Relaxed surfaces of Mg3HgTe4 (P-43m)

Miller indices refer to the conventional cell with roughly a = 6.5 Å. A slab's termination, or an adsorbate's site, needn't be the most stable one. Unless it was free, the lattice is the bulk crystal's, which may come from another functional.

A (100) slab (2 Hg, 6 Mg and 8 Te atoms), relaxed in r2SCAN with the first 6 atoms held:
16
Lattice="6.4913 0 0 0 6.4913 0 0 0 27.3027" pbc="T T F"
Te 4.843 1.648 12.003
Te 1.648 4.843 12.003
Hg 0 0 13.651
Mg 3.246 3.246 13.651
Te 1.648 1.648 15.299
Te 4.843 4.843 15.299
Te 1.483 1.483 8.809
Te 5.008 5.008 8.809
Mg 3.246 3.246 9.66
Mg 3.246 0 10.331
Mg 0 3.246 10.331
Mg 3.246 0 16.909
Mg 0 3.246 16.909
Te 4.635 1.856 18.558
Te 1.856 4.635 18.558
Hg 0 0 18.714

A (100) slab (2 Hg, 6 Mg and 8 Te atoms), relaxed in r2SCAN with the first 8 atoms held:
16
Lattice="6.4913 0 0 0 6.4913 0 0 0 25.6547" pbc="T T F"
Te 4.843 1.648 10.355
Te 1.648 4.843 10.355
Hg 0 0 12.003
Mg 3.246 3.246 12.003
Te 1.648 1.648 13.651
Te 4.843 4.843 13.651
Mg 3.246 0 15.249
Mg 0 3.246 15.249
Te 2.247 2.247 7.147
Te 4.244 4.244 7.147
Mg 3.246 0 8.73
Mg 0 3.246 8.73
Mg 3.246 3.246 16.067
Te 5.028 1.463 16.794
Te 1.463 5.028 16.794
Hg 0 0 20.159

A (210) slab (4 Hg, 12 Mg and 16 Te atoms), relaxed in r2SCAN with the first 14 atoms held:
32
Lattice="6.4913 0 0 0 14.5151 0 0 0 27.3836" pbc="T T F"
Hg 0 2.903 11.515
Mg 3.246 10.161 11.515
Te 1.648 12.349 12.207
Te 4.843 5.114 12.252
Mg 3.246 0 12.966
Mg 0 7.258 12.966
Te 1.648 2.166 13.726
Te 4.843 9.401 13.681
Mg 3.246 4.355 14.418
Hg 0 11.612 14.418
Te 1.648 6.543 15.11
Te 4.843 13.823 15.155
Mg 0 1.452 15.869
Mg 3.246 8.709 15.869
Te 1.345 13.97 7.872
Mg 2.48 1.55 9.15
Te 1.262 3.926 9.186
Te 4.88 10.782 9.362
Mg 3.212 12.834 9.402
Mg 6.405 12.952 10.022
Mg 2.724 5.777 10.599
Te 4.679 0.679 10.682
Te 1.473 8.136 10.791
Te 4.675 3.437 16.643
Te 1.658 10.928 16.636
Hg 5.936 5.875 16.736
Mg 3.191 13.188 17.339
Te 1.82 1.021 18.028
Mg 5.938 10.205 18.105
Te 4.609 7.872 18.159
Hg 6.466 13.884 18.923
Te 4.593 12.135 19.579
